Relaxed structures from a DFT study of C on S's site in free-standing monolayer 1T-HfS2

They can include metastable forms and reference structures, such as a clean host or a free molecule. Learned potentials proposed many of the starting structures, and made any amorphous part.

A slab (CHf36S71, charge +2), relaxed in rev-vdW-DF2:
108
Lattice="21.7761 0 0 -10.888 18.8586 0 0 0 19" pbc="T T F"
S -0.001 4.161 7.91
S 3.817 4.299 7.931
S 17.96 4.299 7.932
S 1.82 1.064 8.014
S 5.474 1.059 8.038
S 16.302 1.058 8.039
S 19.956 1.064 8.014
S 10.888 16.605 7.962
S -3.625 16.752 8.049
S 9.089 1.071 8.07
S 12.688 1.071 8.07
S 7.325 4.238 8.087
S 10.888 4.232 8.12
S 14.451 4.238 8.087
S -1.787 7.309 8.086
S 1.787 7.309 8.086
S 5.503 7.373 8.109
S 16.273 7.372 8.109
S -3.661 10.467 8.092
S 0 10.466 8.058
S 3.66 10.467 8.093
S -5.463 13.595 8.101
S -1.822 13.607 8.065
S 1.823 13.607 8.066
S 5.463 13.595 8.102
S 9.083 13.6 8.147
S 12.692 13.6 8.147
S -7.267 16.722 8.063
S 7.267 16.722 8.064
S 0 16.759 8.054
S 3.625 16.752 8.05
S 9.092 7.363 8.168
S 12.684 7.362 8.168
S 7.283 10.478 8.156
S 10.888 10.483 8.185
S 14.493 10.478 8.155
Hf 10.888 18.618 9.2
Hf 2.173 3.176 9.33
Hf 19.605 3.177 9.331
C 0.001 3.231 9.378
Hf 5.583 3.157 9.498
Hf 16.194 3.157 9.499
Hf 3.68 6.332 9.494
Hf 18.096 6.333 9.494
Hf -1.837 9.454 9.487
Hf 1.836 9.454 9.488
Hf -3.623 12.58 9.534
Hf 0 12.57 9.507
Hf 3.623 12.58 9.535
Hf -5.413 15.705 9.504
Hf -1.803 15.707 9.505
Hf 1.803 15.707 9.506
Hf 5.413 15.706 9.505
Hf -7.209 18.82 9.453
Hf -3.6 18.846 9.483
Hf 0 18.845 9.507
Hf 3.6 18.846 9.484
Hf 7.209 18.821 9.454
Hf 9.112 3.147 9.557
Hf 12.665 3.147 9.558
Hf 7.29 6.31 9.608
Hf 10.888 6.304 9.626
Hf 14.487 6.31 9.608
Hf -0.001 6.372 9.622
Hf 5.46 9.439 9.597
Hf 9.084 9.437 9.641
Hf 12.693 9.437 9.641
Hf 16.316 9.439 9.597
Hf 7.248 12.55 9.597
Hf 14.528 12.55 9.597
Hf 10.888 12.563 9.637
Hf -9.022 15.651 9.59
Hf 9.022 15.651 9.59
S 3.669 2.083 10.915
S 18.108 2.084 10.915
S -1.835 5.143 10.885
S 1.835 5.142 10.884
S -5.447 17.822 10.939
S 5.446 17.821 10.94
S -9.154 17.894 10.856
S 9.154 17.893 10.856
S 7.275 2.073 10.975
S 10.888 2.068 11
S 14.501 2.073 10.975
S 5.435 5.223 10.975
S 9.073 5.22 11.044
S 12.703 5.22 11.044
S 16.341 5.223 10.976
S -3.606 8.367 10.982
S 0 8.39 10.99
S 3.606 8.367 10.982
S -5.42 11.54 11.027
S -1.803 11.508 10.966
S 1.802 11.508 10.966
S 5.42 11.539 11.028
S -7.232 14.698 11.018
S -3.619 14.675 10.97
S 0 14.66 10.959
S 3.619 14.675 10.972
S 7.232 14.698 11.019
S 10.888 14.708 11.028
S -1.817 17.803 10.953
S 1.816 17.803 10.954
S 7.246 8.384 11.065
S 10.888 8.385 11.09
S 14.53 8.385 11.065
S 9.06 11.544 11.076
S 12.716 11.544 11.076

A slab (CHf36S71, charge +1, net moment 1 μB), relaxed in rev-vdW-DF2:
108
Lattice="21.7761 0 0 -10.888 18.8586 0 0 0 19" pbc="T T F"
S 2.02 1.032 7.922
S 19.757 1.032 7.921
S 3.758 4.244 8.042
S 18.018 4.244 8.041
S 10.888 16.847 8
S 5.53 1.063 8.079
S 9.099 1.057 8.117
S 12.676 1.057 8.116
S 16.246 1.063 8.078
S 7.32 4.226 8.118
S 10.888 4.219 8.137
S 14.456 4.226 8.117
S -3.632 10.44 8.139
S 0 10.425 8.135
S 3.632 10.44 8.138
S 7.264 10.488 8.147
S 10.888 10.503 8.144
S 14.512 10.488 8.148
S -5.436 13.599 8.121
S -1.812 13.585 8.123
S 1.812 13.585 8.122
S 5.436 13.599 8.12
S 9.076 13.658 8.11
S 12.7 13.658 8.11
S -7.221 16.731 8.062
S -3.608 16.74 8.103
S 0 16.742 8.111
S 3.608 16.74 8.101
S 7.221 16.73 8.061
S -1.769 7.243 8.192
S 1.768 7.242 8.192
S 5.464 7.337 8.157
S 16.312 7.338 8.157
S 9.084 7.359 8.159
S 12.692 7.359 8.16
S 0.001 3.895 8.271
Hf 0.002 0.189 9.244
Hf 2.136 3.086 9.493
Hf 5.582 3.14 9.539
Hf 16.192 3.142 9.539
Hf 19.639 3.084 9.491
Hf -9.081 15.784 9.518
Hf 9.081 15.787 9.519
Hf -7.198 18.821 9.464
Hf -3.591 18.829 9.542
Hf 3.592 18.83 9.54
Hf 7.197 18.821 9.463
C 0 2.599 9.564
Hf 9.113 3.143 9.587
Hf 12.662 3.143 9.588
Hf 3.672 6.281 9.608
Hf 7.288 6.311 9.617
Hf 10.888 6.315 9.616
Hf 14.489 6.313 9.618
Hf 18.107 6.281 9.606
Hf -1.835 9.408 9.57
Hf 1.834 9.407 9.568
Hf 5.463 9.435 9.607
Hf 16.314 9.434 9.608
Hf 9.084 9.464 9.603
Hf 12.692 9.464 9.603
Hf 0 12.539 9.574
Hf -7.268 12.597 9.579
Hf -3.631 12.562 9.58
Hf 3.631 12.561 9.578
Hf 7.269 12.598 9.577
Hf 10.887 12.626 9.563
Hf -5.428 15.702 9.558
Hf -1.804 15.687 9.561
Hf 1.804 15.687 9.561
Hf 5.427 15.702 9.557
Hf 0 18.833 9.56
Hf 0.001 6.289 9.746
S -9.166 17.978 10.848
S 9.164 17.977 10.848
S 3.728 2.032 11.005
S 18.049 2.031 11.004
S 7.293 2.072 11.022
S 10.888 2.072 11.039
S 14.484 2.071 11.021
S -1.866 5.107 11.012
S 1.865 5.108 11.014
S 5.48 5.209 11.033
S 16.297 5.209 11.033
S -3.635 8.365 11.043
S 3.635 8.365 11.042
S -5.455 11.542 11.034
S -1.812 11.485 11.023
S 1.812 11.485 11.023
S 5.455 11.542 11.033
S 9.084 11.574 11.031
S 12.692 11.573 11.031
S 0 14.638 11.017
S -7.29 14.728 10.992
S -3.624 14.652 11.018
S 3.625 14.652 11.017
S 7.29 14.727 10.991
S 10.888 14.76 10.975
S -5.429 17.804 10.98
S -1.806 17.786 11.012
S 1.806 17.786 11.011
S 5.428 17.804 10.979
S 9.086 5.233 11.052
S 12.69 5.233 11.052
S 0.001 8.351 11.079
S 7.272 8.399 11.059
S 10.888 8.41 11.059
S 14.504 8.399 11.06

A slab (CHf36S71), relaxed in rev-vdW-DF2:
108
Lattice="21.7761 0 0 -10.888 18.8586 0 0 0 19" pbc="T T F"
S 2.056 1.038 7.921
S 19.722 1.039 7.918
S 10.889 16.874 7.974
S 5.544 1.069 8.106
S 12.673 1.054 8.148
S 16.232 1.068 8.1
S 3.742 4.232 8.084
S 7.314 4.215 8.143
S 14.461 4.215 8.138
S 18.035 4.232 8.079
S -3.621 10.439 8.144
S 3.621 10.438 8.146
S 7.257 10.487 8.137
S 10.887 10.495 8.118
S 14.518 10.488 8.135
S -5.424 13.605 8.122
S -1.807 13.589 8.143
S 1.807 13.588 8.143
S 5.424 13.603 8.121
S 9.067 13.653 8.076
S 12.709 13.654 8.077
S -7.199 16.738 8.055
S -3.601 16.744 8.129
S 0 16.744 8.142
S 3.601 16.743 8.126
S 7.199 16.737 8.052
S 9.101 1.054 8.15
S 10.887 4.209 8.157
S -1.765 7.234 8.199
S 1.767 7.234 8.201
S 5.464 7.334 8.164
S 9.081 7.348 8.158
S 12.693 7.349 8.156
S 16.312 7.335 8.159
S 0.001 10.424 8.152
S 0.001 3.892 8.298
Hf 0 0.334 9.282
Hf 19.692 3.064 9.548
Hf 10.888 12.638 9.519
Hf -9.108 15.819 9.458
Hf 9.108 15.82 9.457
Hf -7.219 18.831 9.472
Hf 7.218 18.831 9.468
Hf 2.084 3.064 9.552
Hf 5.561 3.138 9.57
Hf 9.107 3.141 9.614
Hf 12.669 3.141 9.611
Hf 16.214 3.139 9.563
Hf 3.654 6.259 9.615
Hf 7.28 6.312 9.624
Hf 10.888 6.316 9.619
Hf 14.496 6.312 9.619
Hf 18.122 6.259 9.609
Hf -1.826 9.384 9.59
Hf 1.826 9.384 9.591
Hf 5.453 9.429 9.602
Hf 16.323 9.429 9.598
Hf 9.08 9.469 9.583
Hf 12.696 9.47 9.581
Hf 0 12.529 9.597
Hf -7.27 12.608 9.562
Hf -3.632 12.555 9.588
Hf 3.632 12.555 9.588
Hf 7.27 12.608 9.562
Hf -5.441 15.705 9.578
Hf -1.808 15.684 9.59
Hf 1.808 15.684 9.589
Hf 5.441 15.705 9.575
Hf -3.601 18.827 9.577
Hf 0 18.832 9.595
Hf 3.602 18.828 9.572
C 0 2.541 9.656
Hf 0 6.223 9.756
S -9.167 17.967 10.84
S 9.165 17.967 10.838
S 10.888 14.761 10.932
S 3.722 2.017 11.042
S 18.053 2.017 11.036
S 14.487 2.076 11.048
S 16.294 5.216 11.048
S -3.644 8.369 11.047
S 10.889 8.42 11.045
S -5.466 11.542 11.027
S -1.817 11.481 11.036
S 1.816 11.481 11.037
S 5.466 11.543 11.029
S 9.093 11.579 11.005
S 12.683 11.578 11.004
S -3.63 14.644 11.033
S 0 14.633 11.041
S 3.63 14.645 11.032
S -7.314 14.727 10.972
S 7.313 14.727 10.97
S -5.433 17.797 10.999
S -1.806 17.783 11.045
S 1.807 17.783 11.043
S 5.433 17.798 10.995
S 7.29 2.076 11.053
S 10.889 2.077 11.067
S -1.882 5.139 11.054
S 1.88 5.139 11.057
S 5.482 5.217 11.053
S 9.088 5.243 11.065
S 12.69 5.243 11.062
S -0.001 8.338 11.082
S 3.643 8.37 11.05
S 7.278 8.407 11.055
S 14.499 8.406 11.051

A slab (CHf36S71, charge -1, net moment 1 μB), relaxed in rev-vdW-DF2:
108
Lattice="21.7761 0 0 -10.888 18.8586 0 0 0 19" pbc="T T F"
S 1.853 1.025 7.994
S 19.923 1.025 7.993
S 0.001 4.237 7.993
S 3.645 4.2 8.045
S 18.133 4.199 8.044
S 10.888 16.744 8.046
S 5.458 1.041 8.073
S 9.077 1.046 8.105
S 12.698 1.046 8.105
S 16.318 1.041 8.072
S 7.271 4.194 8.09
S 10.888 4.19 8.108
S 14.505 4.194 8.089
S -1.816 7.35 8.073
S 1.816 7.35 8.073
S 5.452 7.343 8.091
S 9.076 7.336 8.104
S 12.7 7.336 8.104
S 16.324 7.343 8.09
S -3.63 10.482 8.106
S 0 10.483 8.105
S 3.631 10.481 8.106
S 7.258 10.478 8.11
S 10.888 10.474 8.105
S 14.518 10.478 8.109
S -5.441 13.618 8.106
S -1.815 13.62 8.112
S 1.815 13.62 8.112
S 5.441 13.618 8.106
S 9.07 13.608 8.092
S 12.706 13.608 8.092
S -7.246 16.755 8.074
S -3.625 16.761 8.106
S 0 16.763 8.112
S 3.625 16.76 8.105
S 7.246 16.754 8.073
Hf 3.607 0.012 9.507
Hf 18.169 0.013 9.506
Hf 0 0.128 9.521
Hf -1.707 3.082 9.521
Hf 1.705 3.082 9.521
Hf 5.397 3.146 9.499
Hf 16.376 3.147 9.497
Hf 3.612 6.246 9.5
Hf 18.166 6.246 9.498
Hf 0.001 6.262 9.505
Hf 7.248 6.279 9.541
Hf 14.528 6.281 9.54
Hf 10.888 12.586 9.542
Hf 9.099 15.755 9.5
Hf 12.676 15.754 9.501
Hf 7.249 0.007 9.554
Hf 10.888 0.005 9.56
Hf 14.528 0.007 9.553
Hf 9.06 3.142 9.554
Hf 12.714 3.142 9.554
Hf 10.888 6.283 9.553
Hf -5.438 9.42 9.555
Hf -1.816 9.417 9.553
Hf 1.816 9.417 9.554
Hf 5.438 9.42 9.556
Hf 9.07 9.431 9.554
Hf 12.706 9.432 9.553
Hf -7.264 12.584 9.556
Hf -3.633 12.57 9.561
Hf 0 12.568 9.56
Hf 3.633 12.571 9.561
Hf 7.265 12.584 9.556
Hf -5.455 15.721 9.555
Hf -1.819 15.718 9.56
Hf 1.819 15.718 9.56
Hf 5.455 15.722 9.554
C 0 2.096 10.352
S 3.602 2.093 10.957
S 7.238 2.105 10.983
S 10.888 2.1 11.003
S 14.538 2.105 10.982
S 18.175 2.093 10.956
S -1.798 5.215 10.957
S 1.797 5.216 10.958
S 5.426 5.229 10.974
S 9.067 5.241 11.001
S 12.709 5.241 11
S 16.349 5.229 10.973
S -3.627 8.359 10.983
S 0 8.366 10.983
S 3.627 8.359 10.984
S 7.258 8.375 11.002
S 10.888 8.381 11.003
S 14.519 8.375 11.001
S -5.447 11.522 11.005
S -1.815 11.52 11.006
S 1.816 11.52 11.006
S 5.447 11.523 11.005
S 9.079 11.529 11.002
S 12.697 11.529 11.002
S -7.276 14.681 10.985
S -3.634 14.67 11.006
S 0 14.668 11.007
S 3.634 14.67 11.006
S 7.277 14.681 10.984
S 10.888 14.688 10.976
S -9.084 17.837 10.958
S -5.458 17.819 10.984
S -1.819 17.815 11.005
S 1.819 17.815 11.005
S 5.457 17.819 10.983
S 9.084 17.837 10.958

A slab (CHf36S71, charge -2), relaxed in rev-vdW-DF2:
108
Lattice="21.7761 0 0 -10.888 18.8586 0 0 0 19" pbc="T T F"
S 1.87 1.016 7.995
S 19.905 1.016 7.995
S 3.634 4.194 8.02
S 18.143 4.193 8.02
S 0 4.256 7.995
S 10.888 16.758 8.02
S 5.464 1.033 8.059
S 9.078 1.037 8.089
S 12.698 1.037 8.089
S 16.311 1.033 8.059
S 7.271 4.189 8.056
S 10.888 4.183 8.074
S 14.505 4.189 8.057
S 5.448 7.345 8.056
S 9.075 7.335 8.059
S 12.701 7.335 8.059
S 16.328 7.346 8.057
S -1.812 7.359 8.059
S 1.812 7.359 8.059
S -3.622 10.486 8.089
S 0 10.486 8.101
S 3.622 10.486 8.088
S 7.252 10.481 8.073
S 10.888 10.476 8.059
S 14.524 10.481 8.074
S -5.433 13.622 8.089
S -1.812 13.622 8.107
S 1.811 13.622 8.107
S 5.433 13.622 8.088
S 9.065 13.611 8.057
S 12.711 13.611 8.057
S -7.236 16.753 8.06
S -3.622 16.759 8.1
S 0 16.76 8.107
S 3.621 16.759 8.1
S 7.235 16.753 8.059
Hf 3.585 0.026 9.502
Hf 7.237 0.012 9.549
Hf 14.538 0.012 9.55
Hf 18.19 0.026 9.501
Hf 5.372 3.146 9.467
Hf 9.053 3.14 9.524
Hf 12.721 3.14 9.524
Hf 16.402 3.146 9.468
Hf -0.001 6.236 9.501
Hf 3.595 6.224 9.468
Hf 18.179 6.223 9.468
Hf 7.24 6.276 9.496
Hf 10.887 6.28 9.506
Hf 14.534 6.276 9.496
Hf -5.433 9.414 9.524
Hf -1.816 9.406 9.55
Hf 1.813 9.406 9.55
Hf 5.431 9.414 9.523
Hf 9.067 9.433 9.506
Hf 12.707 9.433 9.507
Hf -7.266 12.591 9.524
Hf 7.265 12.591 9.524
Hf 10.887 12.593 9.496
Hf -5.465 15.729 9.55
Hf 5.464 15.728 9.55
Hf 9.11 15.776 9.468
Hf 12.664 15.776 9.468
Hf 10.888 0.007 9.551
Hf 0 0.199 9.563
Hf -1.643 3.044 9.563
Hf 1.642 3.044 9.563
Hf -3.636 12.569 9.552
Hf -0.001 12.564 9.559
Hf 3.635 12.569 9.551
Hf -1.823 15.72 9.558
Hf 1.821 15.72 9.559
C 0 2.096 10.389
S 5.433 5.232 10.942
S 16.343 5.232 10.943
S 10.888 14.681 10.943
S 3.627 2.091 10.955
S 7.244 2.114 10.962
S 10.888 2.108 10.98
S 14.532 2.114 10.962
S 18.149 2.09 10.955
S -1.809 5.239 10.955
S 1.809 5.239 10.955
S 9.068 5.247 10.961
S 12.707 5.248 10.961
S -3.638 8.36 10.963
S 0 8.375 10.979
S 3.638 8.359 10.962
S 7.264 8.373 10.961
S 10.888 8.382 10.956
S 14.512 8.373 10.961
S -5.455 11.519 10.98
S -1.82 11.521 11
S 1.82 11.521 10.999
S 5.455 11.519 10.98
S 9.083 11.524 10.961
S 12.693 11.525 10.961
S -7.282 14.671 10.963
S -3.635 14.666 11
S 0 14.668 11.005
S 3.635 14.666 10.999
S 7.282 14.672 10.962
S -9.07 17.816 10.955
S -5.45 17.815 10.979
S -1.816 17.817 10.999
S 1.816 17.817 11
S 5.45 17.815 10.979
S 9.07 17.816 10.955
